Relaxed point defects in Ba7B4Se13 (C2/c)

Each is one defect in a periodic cell, named by the atoms that it adds and removes. Nearby atoms may have rearranged, and its site needn't be the most stable one. Unless it was free, the lattice is the bulk crystal's, which may come from another functional.

B in place of one Se atom (B9Ba14Se25, charge +3), relaxed in r2SCAN+rVV10:
48
Lattice="10.4999 0 -0.0031 -0.0214 0 10.5063 5.2499 -12.5033 -0.0015" pbc="T T T"
Se 11.098 -2.141 0.036
Se 4.193 -1.91 0.11
Ba 6.42 -4.267 0.331
Se 6.366 -7.626 0.574
B 6.365 -9.601 0.665
Ba 13.6 -8.144 1.412
Se 7.84 -10.544 1.528
Se 3.331 -4.869 1.637
B 3.377 -2.887 1.584
Se 7.885 -1.82 2.124
Se 10.713 -7.458 2.512
Ba 0.196 -0.057 2.465
Ba 10.425 -12.438 2.589
Ba 10.54 -4.214 2.61
Se 2.695 -1.981 3.169
Ba 7.804 -8.062 3.571
Se 7.257 -4.749 3.629
B 7.195 -2.752 3.681
Se 13.409 -10.789 3.997
Se 4.589 -7.579 4.428
B 3.87 -9.221 4.927
Ba 4.19 -4.264 4.949
Se 6.311 -1.801 5.14
Se 10.016 -1.855 5.245
Se 9.496 -10.595 5.289
Ba 11.471 -7.984 5.528
B 13.712 -10.309 5.89
Se 11.485 -4.827 5.863
B 11.535 -2.848 5.925
B 8.616 -9.654 6.742
Se 8.514 -7.661 6.786
Ba 8.197 -4.241 6.759
Se 2.556 -2.014 6.81
Se 12.984 -11.126 7.443
Ba 5.399 -8.193 7.9
Se 5.275 -5.083 7.889
Ba 5.032 -0.424 7.874
Ba 0.185 -0.229 8.052
Se 7.86 -10.555 8.289
Se 12.642 -7.874 8.682
B 12.488 -9.794 8.923
Ba 2.328 -4.419 9
Se 8.024 -1.914 9.005
Se 9.475 -4.937 9.818
B 9.458 -2.959 9.802
Ba 9.456 -8.229 10.069
Se 11.575 -10.734 10.314
Se 4.756 -10.521 10.487

B in place of one Se atom (B9Ba14Se25, charge +5), relaxed in r2SCAN+rVV10:
48
Lattice="10.4999 0 -0.0031 -0.0214 0 10.5063 5.2499 -12.5033 -0.0015" pbc="T T T"
Se 4.875 -10.495 0.004
Se 11.145 -2.033 -0.001
Se 4.191 -1.891 0.074
Ba 6.377 -4.254 0.288
Se 6.465 -7.609 0.627
B 6.257 -9.525 0.861
Ba 13.659 -8.058 1.311
B 3.339 -2.801 1.577
Se 3.27 -4.8 1.655
Se 7.78 -10.418 2.002
Se 7.874 -1.871 2.005
Ba 10.378 -0.058 2.495
Ba 5.349 -0.002 2.46
Ba 10.6 -3.946 2.638
Se 2.68 -1.839 3.135
Se 13.21 -10.43 3.559
Se 7.337 -4.593 3.68
B 7.251 -2.608 3.69
Ba 7.389 -7.546 3.753
B 7.484 -10.528 3.961
B 4.21 -9.483 4.237
Se 4.293 -7.56 4.51
Ba 4.22 -4.135 4.95
Se 9.142 -10.594 5.007
Se 5.849 -10.475 5.038
Se 6.385 -1.654 5.126
Se 10.024 -1.954 5.223
Ba 11.803 -8.196 5.696
Se 11.56 -4.89 5.795
B 11.606 -2.884 5.897
Se 8.632 -7.733 6.74
B 8.529 -9.686 6.777
Ba 8.277 -4.255 6.822
Se 2.562 -1.935 6.784
Se 13.095 -10.66 7.328
Se 5.344 -5.156 7.837
Ba 5.308 -8.265 7.882
Ba 10.542 -0.179 7.904
Ba 5.392 -0.414 7.989
Se 8.043 -10.669 8.326
Se 12.572 -7.688 8.791
B 12.453 -9.683 8.892
Ba 2.379 -4.338 8.952
Se 8.068 -1.965 9.019
Ba 9.463 -8.137 9.858
B 9.526 -2.936 9.87
Se 9.526 -4.927 10.009
Se 11.6 -10.493 10.449

B in place of one Se atom (B9Ba14Se25, charge -1), relaxed in r2SCAN+rVV10:
48
Lattice="10.4999 0 -0.0031 -0.0214 0 10.5063 5.2499 -12.5033 -0.0015" pbc="T T T"
Se 4.75 -10.54 0.048
Se 4.226 -1.886 0.093
Ba 6.411 -4.289 0.314
Se 6.28 -7.627 0.645
B 6.32 -9.61 0.733
Se 7.85 -10.533 1.539
Ba 13.513 -8.254 1.607
Se 3.322 -4.827 1.597
B 3.369 -2.838 1.569
Se 7.89 -1.875 2.116
Ba 10.457 -12.393 2.605
Se 10.562 -7.327 2.633
Ba 10.517 -4.123 2.598
Ba 5.333 -12.195 2.851
Se 2.659 -1.957 3.153
Se 7.247 -4.791 3.606
Se 12.965 -10.681 3.657
B 7.153 -2.801 3.656
Ba 7.535 -8.171 3.761
B 14.555 -9.902 4.427
Se 4.312 -7.75 4.721
Ba 4.15 -4.42 4.928
B 5.465 -9.793 5.082
Se 6.242 -1.912 5.137
Se 9.387 -10.662 5.323
Se 9.998 -1.976 5.264
Ba 11.631 -8.27 5.56
Se 11.5 -4.881 5.909
B 11.561 -2.897 5.981
Ba 8.18 -4.35 6.748
B 8.49 -9.707 6.77
Se 2.547 -1.969 6.828
Se 8.559 -7.709 6.876
Se 13.039 -10.608 7.36
Ba 5.258 -12.488 7.827
Ba 5.224 -8.366 7.835
Se 5.263 -5.122 7.892
Ba 5.226 -0.125 7.852
Se 7.873 -10.591 8.396
Se 7.98 -1.938 8.906
B 12.353 -9.719 8.951
Se 12.466 -7.73 8.952
Ba 2.311 -4.363 9.004
Se 9.491 -4.861 9.837
B 9.465 -2.869 9.771
Ba 9.383 -8.202 10.205
Se 11.482 -10.667 10.407
Se 11.018 -1.961 10.495

B in place of one Se atom (B9Ba14Se25, charge -3), loosely relaxed in r2SCAN+rVV10:
48
Lattice="10.4999 0 -0.0031 -0.0214 0 10.5063 5.2499 -12.5033 -0.0015" pbc="T T T"
Se 4.696 -10.542 0.075
Se 4.301 -1.839 0.136
Ba 6.437 -4.263 0.347
Se 6.216 -7.602 0.631
B 6.283 -9.592 0.675
Se 7.858 -10.473 1.411
Se 3.343 -4.8 1.605
B 3.433 -2.805 1.589
Ba 13.477 -8.274 1.659
Se 7.961 -1.835 2.159
Se 10.498 -7.368 2.565
Ba 10.56 -4.149 2.617
Ba 10.626 -12.248 2.692
Ba 5.481 -12.203 2.898
Se 2.775 -1.915 3.181
Se 7.265 -4.756 3.611
B 7.196 -2.769 3.682
Se 13.391 -10.62 3.904
Ba 7.516 -8.201 3.902
B 4.596 -9.718 4.736
Se 4.26 -7.629 4.669
Ba 4.194 -4.382 4.971
Se 9.187 -10.816 5.145
Se 10.035 -2.038 5.206
Se 6.293 -1.868 5.162
B 5.903 -10.324 5.396
Ba 11.445 -8.307 5.591
Se 11.563 -4.907 5.899
B 11.588 -2.936 5.968
B 7.324 -10.576 6.087
Ba 8.209 -4.314 6.778
Se 8.605 -7.362 6.883
Se 2.53 -1.996 6.866
Se 12.944 -10.591 7.381
Ba 15.658 -12.492 7.749
Ba 5.37 -8.31 7.722
Ba 5.044 -0.013 7.781
Se 5.242 -5.04 7.945
Se 7.659 -10.678 8.119
B 12.328 -9.685 8.979
Se 12.496 -7.708 8.987
Ba 2.305 -4.358 9.033
Se 7.965 -1.903 8.994
B 9.482 -2.809 9.83
Se 9.508 -4.8 9.93
Ba 9.269 -8.176 9.968
Se 11.389 -10.629 10.405
Se 11.065 -1.905 10.5

B in place of one Se atom (B9Ba14Se25, charge +2, atomic moments summing to 0.5 μB), loosely relaxed in r2SCAN+rVV10:
48
Lattice="10.4999 0 -0.0031 -0.0214 0 10.5063 5.2499 -12.5033 -0.0015" pbc="T T T"
Se 11.084 -2.108 0.032
Se 4.221 -1.9 0.118
Ba 6.418 -4.287 0.344
Se 6.363 -7.635 0.55
B 6.357 -9.609 0.659
Se 7.823 -10.552 1.539
Ba 13.586 -8.192 1.46
Se 3.333 -4.849 1.644
B 3.383 -2.864 1.589
Se 7.879 -1.848 2.112
Se 10.668 -7.435 2.5
Ba 0.148 -0.005 2.539
Ba 10.491 -12.411 2.604
Ba 10.541 -4.191 2.608
Se 2.699 -1.944 3.166
Ba 7.776 -8.08 3.591
Se 7.261 -4.753 3.65
B 7.196 -2.758 3.687
Se 13.418 -10.697 3.918
Se 4.603 -7.491 4.401
B 3.986 -9.167 4.983
Ba 4.175 -4.243 4.964
Se 10.015 -1.914 5.243
Se 6.32 -1.81 5.153
Se 9.412 -10.627 5.268
Ba 11.552 -8.099 5.479
B 13.84 -10.261 5.872
Se 11.493 -4.877 5.878
B 11.533 -2.898 5.941
B 8.582 -9.666 6.737
Se 8.55 -7.676 6.782
Ba 8.197 -4.281 6.766
Se 2.528 -2.029 6.839
Se 13.008 -11.078 7.41
Ba 5.367 -8.219 7.858
Se 5.275 -5.099 7.896
Ba 5.046 -0.383 7.877
Ba 0.135 -0.211 8.012
Se 7.845 -10.563 8.296
Se 12.604 -7.868 8.707
B 12.449 -9.802 8.875
Ba 2.323 -4.418 9.012
Se 8.013 -1.946 8.994
Se 9.483 -4.94 9.834
B 9.462 -2.961 9.805
Ba 9.446 -8.234 10.074
Se 11.568 -10.74 10.303
Se 4.753 -10.53 10.48

B in place of one Se atom (B9Ba14Se25, charge +4, atomic moments summing to 0.4 μB), relaxed in r2SCAN+rVV10:
48
Lattice="10.4999 0 -0.0031 -0.0214 0 10.5063 5.2499 -12.5033 -0.0015" pbc="T T T"
Se 11.137 -2.017 -0.004
Se 4.204 -1.889 0.084
Ba 6.377 -4.269 0.31
Se 6.489 -7.591 0.577
B 6.208 -9.504 1.03
Ba 13.738 -8.119 1.33
B 3.337 -2.794 1.583
Se 3.256 -4.791 1.655
Se 7.805 -10.398 2.029
Se 7.889 -1.874 2.015
Ba 10.633 -12.475 2.463
Ba 15.618 -12.467 2.476
Ba 10.594 -3.921 2.644
Se 2.68 -1.82 3.133
Se 13.23 -10.424 3.557
Ba 7.235 -7.583 3.694
Se 7.349 -4.604 3.687
B 7.252 -2.622 3.691
B 7.544 -10.566 3.994
B 4.332 -9.458 4.08
Se 4.243 -7.534 4.574
Ba 4.203 -4.151 4.941
Se 5.882 -10.439 5.033
Se 9.183 -10.686 5.062
Se 6.367 -1.675 5.123
Se 10.022 -1.933 5.226
Ba 11.803 -8.256 5.667
Se 11.547 -4.885 5.8
B 11.591 -2.878 5.907
Se 8.622 -7.757 6.682
B 8.533 -9.712 6.778
Ba 8.277 -4.265 6.814
Se 2.552 -1.94 6.801
Se 13.082 -10.685 7.327
Se 5.336 -5.122 7.849
Ba 5.307 -8.267 7.878
Ba 10.541 -0.142 7.912
Ba 5.369 -0.401 7.989
Se 8.035 -10.659 8.348
Se 12.575 -7.705 8.794
B 12.44 -9.701 8.889
Ba 2.368 -4.342 8.957
Se 8.06 -1.963 9.01
Ba 9.439 -8.139 9.84
B 9.524 -2.925 9.859
Se 9.526 -4.914 10
Se 11.554 -10.505 10.424
Se 4.9 -10.486 10.478

B in place of one Se atom (B9Ba14Se25, charge -2, atomic moments summing to 0.4 μB), relaxed in r2SCAN+rVV10:
48
Lattice="10.4999 0 -0.0031 -0.0214 0 10.5063 5.2499 -12.5033 -0.0015" pbc="T T T"
Se 4.696 -10.496 0.045
Se 11.071 -1.915 0.005
Se 4.27 -1.847 0.133
Ba 6.421 -4.253 0.346
Se 6.232 -7.582 0.646
B 6.29 -9.569 0.67
Se 7.857 -10.468 1.395
Se 3.331 -4.807 1.619
B 3.418 -2.812 1.598
Ba 13.477 -8.258 1.667
Se 7.947 -1.841 2.145
Ba 10.613 -12.294 2.65
Se 10.513 -7.397 2.576
Ba 10.548 -4.156 2.633
Ba 5.465 -12.26 2.755
Se 2.76 -1.914 3.185
Se 7.253 -4.748 3.617
B 7.188 -2.761 3.681
Ba 7.555 -8.148 3.821
Se 13.457 -10.656 3.909
B 4.602 -9.75 4.743
Se 4.313 -7.68 4.719
Ba 4.19 -4.374 4.984
Se 9.181 -10.847 5.142
Se 10.04 -1.986 5.211
Se 6.282 -1.857 5.154
B 5.943 -10.306 5.402
Ba 11.44 -8.3 5.608
Se 11.545 -4.885 5.895
B 11.581 -2.91 5.967
B 7.405 -10.563 6.112
Se 8.548 -7.396 6.839
Ba 8.198 -4.304 6.772
Se 2.521 -1.973 6.873
Se 12.949 -10.595 7.378
Ba 5.314 -8.267 7.809
Ba 5.099 -0.078 7.818
Ba 10.387 -0.012 7.818
Se 5.229 -5.039 7.948
Se 7.686 -10.673 8.117
B 12.332 -9.685 8.976
Se 12.492 -7.706 8.982
Ba 2.3 -4.348 9.029
Se 7.953 -1.9 8.995
B 9.462 -2.814 9.834
Se 9.496 -4.802 9.923
Ba 9.285 -8.161 9.963
Se 11.403 -10.624 10.41
